Relaxed crystal structures

TlAgS (Cmcm), relaxed in r2SCAN+rVV10:
{"group": "Cmcm", "cell": {"a": 6.19, "b": 8.218, "c": 5.914}, "sites": [["Tl", "4c", 0, 0.6328, 0.25], ["Ag", "4a", 0, 0, 0], ["S", "4c", 0, 0.2276, 0.25]]}

TlAgS (Cmcm), relaxed in r2SCAN:
{"group": "Cmcm", "cell": {"a": 6.32, "b": 8.332, "c": 5.967}, "sites": [["Tl", "4c", 0, 0.6362, 0.25], ["Ag", "4a", 0, 0, 0], ["S", "4c", 0, 0.223, 0.25]]}

TlAgS (P21/m), relaxed in r2SCAN+rVV10:
{"group": "P2_1/m", "cell": {"a": 4.301, "b": 5.767, "c": 6.135, "beta": 105.87}, "sites": [["Tl", "2e", 0.3923, 0.25, 0.6294], ["Ag", "2a", 0, 0, 0], ["S", "2e", 0.8077, 0.25, 0.2483]]}

KTl2Ag3S3 (P21/m), relaxed in r2SCAN+rVV10:
{"group": "P2_1/m", "cell": {"a": 13.29, "b": 5.87, "c": 5.954, "beta": 104.31}, "sites": [["Tl", "2e", 0.123, 0.25, 0.6097], ["K", "2e", 0.4733, 0.25, 0.6671], ["Tl", "2e", 0.795, 0.25, 0.6311], ["Ag", "2a", 0, 0, 0], ["Ag", "4f", 0.3124, -0.0001, -0.0226], ["S", "2e", 0.2706, 0.25, 0.2565], ["S", "2e", 0.6071, 0.25, 0.2454], ["S", "2e", 0.9319, 0.25, 0.2436]]}

KTl2Ag3S3 (P21/m), relaxed in r2SCAN+rVV10:
{"group": "P2_1/m", "cell": {"a": 4.574, "b": 17.792, "c": 5.718, "beta": 104.61}, "sites": [["K", "2e", 0.3517, 0.25, 0.6188], ["Tl", "4f", 0.3856, 0.5785, 0.6381], ["Ag", "2a", 0, 0, 0], ["Ag", "4f", -0.0267, 0.1656, 0.0085], ["S", "2e", 0.7257, 0.25, 0.2189], ["S", "4f", 0.8229, 0.5867, 0.2503]]}

TlAgS (P63/mmc), relaxed in r2SCAN:
{"group": "P6_3/mmc", "cell": {"a": 4.359, "c": 8.906}, "sites": [["Tl", "2a", 0, 0, 0], ["Ag", "2c", "1/3", "2/3", 0.25], ["S", "2d", "1/3", "2/3", 0.75]]}

KTl2Ag3S3 (R-3c), relaxed in r2SCAN+rVV10:
{"group": "R-3c", "cell": {"a": 7.515, "c": 26.26}, "sites": [["K", "6b", 0, 0, 0], ["Tl", "12c", 0, 0, 0.1649], ["Ag", "18e", 0.3118, 0, 0.25], ["S", "18e", 0.6523, 0, 0.25]]}

NaTl2Ag3S3 (P63/mmc), relaxed in r2SCAN+rVV10:
{"group": "P6_3/mmc", "cell": {"a": 4.325, "c": 24.731}, "sites": [["Na", "2a", 0, 0, 0], ["Tl", "4e", 0, 0, 0.1615], ["Ag", "2c", "1/3", "2/3", 0.25], ["Ag", "4f", "1/3", "2/3", 0.9212], ["S", "2d", "1/3", "2/3", 0.75], ["S", "4f", "1/3", "2/3", 0.0693]]}

KTl2Ag3S3 (P63/mmc), relaxed in r2SCAN+rVV10:
{"group": "P6_3/mmc", "cell": {"a": 4.335, "c": 26.221}, "sites": [["K", "2a", 0, 0, 0], ["Tl", "4e", 0, 0, 0.1668], ["Ag", "2c", "1/3", "2/3", 0.25], ["Ag", "4f", "1/3", "2/3", 0.9082], ["S", "2d", "1/3", "2/3", 0.75], ["S", "4f", "1/3", "2/3", 0.0802]]}

KTl2Ag3S3 (P4/nmm), relaxed in r2SCAN+rVV10:
{"group": "P4/nmm", "origin": 1, "cell": {"a": 4.23, "c": 23.217}, "sites": [["K", "2c", 0, 0.5, 0.5497], ["Tl", "2c", 0, 0.5, 0.2203], ["Tl", "2c", 0, 0.5, 0.8836], ["Ag", "2a", 0, 0, 0], ["Ag", "4f", 0, 0, 0.3357], ["S", "2c", 0, 0.5, 0.0704], ["S", "2c", 0, 0.5, 0.4091], ["S", "2c", 0, 0.5, 0.7331]]}
